Relaxed crystal structures

Mg3TeO6 (Ia-3), relaxed in r2SCAN:
{"group": "Ia-3", "cell": {"a": 9.545}, "sites": [["Te", "8a", 0, 0, 0], ["Mg", "24d", 0.288, 0, 0.25], ["O", "48e", 0.081, 0.1292, 0.6339]]}

Mg3WO6 (Ia-3), relaxed in r2SCAN:
{"group": "Ia-3", "cell": {"a": 9.51}, "sites": [["W", "8a", 0, 0, 0], ["Mg", "24d", 0.2898, 0, 0.25], ["O", "48e", 0.0782, 0.1295, 0.6347]]}

Ga3AlO6 (Ia-3), relaxed in r2SCAN:
{"group": "Ia-3", "cell": {"a": 9.175}, "sites": [["Al", "8a", 0, 0, 0], ["Ga", "24d", 0.2876, 0, 0.25], ["O", "48e", 0.087, 0.135, 0.6351]]}

Al2O3 (Ia-3), relaxed in r2SCAN:
{"group": "Ia-3", "cell": {"a": 8.886}, "sites": [["Al", "8a", 0, 0, 0], ["Al", "24d", 0.2877, 0, 0.25], ["O", "48e", 0.0903, 0.1391, 0.6361]]}

GaAl3O6 (Ia-3), relaxed in r2SCAN:
{"group": "Ia-3", "cell": {"a": 8.983}, "sites": [["Ga", "8a", 0, 0, 0], ["Al", "24d", 0.2853, 0, 0.25], ["O", "48e", 0.0952, 0.1438, 0.6356]]}

CoAl3O6 (Ia-3), relaxed in r2SCAN:
{"group": "Ia-3", "cell": {"a": 8.882}, "sites": [["Co", "8a", 0, 0, 0], ["Al", "24d", 0.2872, 0, 0.25], ["O", "48e", 0.0939, 0.1412, 0.6345]]}

Co3O4 (Fd-3m), relaxed in r2SCAN:
{"group": "Fd-3m", "origin": 2, "cell": {"a": 8.045}, "sites": [["Co", "8a", 0.125, 0.125, 0.125], ["Co", "16d", 0.5, 0.5, 0.5], ["O", "32e", 0.2633, 0.2633, 0.2633]]}

Ga3AlO6 (Cm), relaxed in r2SCAN:
{"group": "Cm", "cell": {"a": 12.126, "b": 2.997, "c": 5.77, "beta": 104.05}, "sites": [["Ga", "2a", 0.0905, 0, 0.7946], ["Ga", "2a", 0.9078, 0, 0.2029], ["Al", "2a", 0.3425, 0, 0.6857], ["Ga", "2a", 0.6609, 0, 0.3181], ["O", "2a", 0.1684, 0, 0.1097], ["O", "2a", 0.8389, 0, 0.8835], ["O", "2a", 0.4978, 0, 0.2583], ["O", "2a", 0.5007, 0, 0.7432], ["O", "2a", 0.83, 0, 0.4456], ["O", "2a", 0.1785, 0, 0.5705]]}

Ga3AlO6 (Pna21), relaxed in r2SCAN:
{"group": "Pna2_1", "cell": {"a": 4.953, "b": 8.586, "c": 9.247}, "sites": [["Al", "4a", 0.6894, 0.8363, 0], ["Ga", "4a", 0.1969, 0.3515, 0.7764], ["Ga", "4a", 0.8215, 0.6503, 0.692], ["Ga", "4a", 0.6784, 0.4703, 0.9867], ["O", "4a", 0.3558, 0.8347, 0.8917], ["O", "4a", 0.012, 0.483, 0.6206], ["O", "4a", 0.4755, 0.6666, 0.6295], ["O", "4a", 0.5224, 0.6763, 0.1117], ["O", "4a", 0.8488, 0.3298, 0.861], ["O", "4a", 0.3442, 0.5077, 0.8942]]}

Ga3AlO6 (R3), relaxed in r2SCAN:
{"group": "R3", "cell": {"a": 4.929, "c": 13.326}, "sites": [["Al", "3a", 0, 0, 0.353], ["Ga", "3a", 0, 0, 0.1441], ["Ga", "3a", 0, 0, 0.6479], ["Ga", "3a", 0, 0, 0.8578], ["O", "9b", 0.3008, 0.004, 0.2552], ["O", "9b", 0.697, 0.0136, 0.7525]]}
